Relaxed point defects in HoY3Fe4Ge8O28 (P1)

Each is one defect in a periodic cell, named by the atoms that it adds and removes. Nearby atoms may have rearranged, and its site needn't be the most stable one. Unless it was free, the lattice is the bulk crystal's, which may come from another functional.

One interstitial Cu atom (CuFe8Ge16Ho2O56Y6, net moment 1 μB), relaxed in r2SCAN+U with the lattice free:
89
Lattice="-4.9403 0.025 9.6123 -6.6113 8.5633 0.0851 -19.9473 8.4737 0.1521" pbc="T T T"
Fe -9.955 4.249 0.094
Ho -13.342 8.531 0.139
Ho -6.67 8.551 0.16
O -8.236 4.584 1.033
O -4.536 3.187 1.074
O -8.478 7.687 1.141
O -11.228 8.916 1.101
O -15.022 7.536 1.151
O -17.884 8.863 1.153
O -21.58 13.063 1.222
O -13.783 10.345 1.325
O -17.745 11.66 1.253
O -10.29 5.967 1.437
O -20.414 10.292 1.41
O -23.701 14.58 1.38
O -6.383 6.449 1.645
O -12.942 6.103 1.83
Ge -8.222 6.118 1.883
Ge -14.741 6.021 1.964
Ge -4.377 1.741 2.068
Ge -17.598 10.215 2.253
Ge -24.807 14.762 2.73
Ge -11.455 6.03 2.778
O -2.865 1.687 2.987
Ge -21.021 10.28 3.025
Ge -14.26 10.276 2.992
O -16.074 10.003 3.112
O -5.489 1.713 3.429
O -15.339 6.018 3.58
O -8.463 6.035 3.622
O -17.861 7.583 3.706
O -18.678 10.329 3.662
O -7.618 3.206 3.799
O -11.301 4.632 3.823
O -11.18 7.442 3.784
O -14.022 8.721 3.787
O -20.737 8.778 3.887
O -20.836 11.782 3.896
O -24.706 13.398 3.852
Cu -26.437 14.244 4.541
Fe -5.864 3.312 4.818
Y -15.781 7.842 4.774
Y -9.107 7.89 4.852
Fe -12.432 8.596 4.892
Fe -19.061 8.665 4.909
Fe -19.157 11.991 4.924
Y -22.52 12.842 4.925
Y -9.169 4.23 4.981
O -13.641 7.402 5.928
O -10.787 8.811 5.91
O -17.389 8.828 5.955
O -24.087 11.754 5.999
O -17.543 11.868 6.036
O -20.383 13.15 6.01
O -26.785 15.842 6.029
O -7.17 4.643 6.065
O -16.289 6.059 6.121
O -9.617 6.12 6.11
O -6.205 1.681 6.152
O -19.529 10.274 6.194
O -22.131 10.121 6.743
O -15.442 10.542 6.681
Ge -17.232 10.333 6.818
Ge -23.947 10.233 6.852
Ge -13.505 5.99 6.954
Ge -26.7 14.502 7.215
Ge -7.312 1.833 7.507
Ge -20.607 10.272 7.605
Ge -10.209 6.083 7.732
Ge -16.734 5.977 7.795
O -11.989 5.859 7.862
O -25.162 14.293 8.045
O -14.594 6.07 8.357
O -17.781 10.287 8.449
O -9.869 4.563 8.538
O -24.467 10.244 8.506
O -7.071 3.213 8.577
O -20.353 8.86 8.622
O -13.781 8.964 8.599
O -20.372 11.685 8.639
O -27.779 14.626 8.585
O -16.681 7.5 8.657
O -23.109 13.007 8.711
O -29.955 16.062 8.738
Y -11.592 3.561 9.534
Fe -14.979 7.806 9.607
Fe -21.619 7.703 9.674
Y -24.879 12.083 9.688
Fe -28.207 12.895 9.804
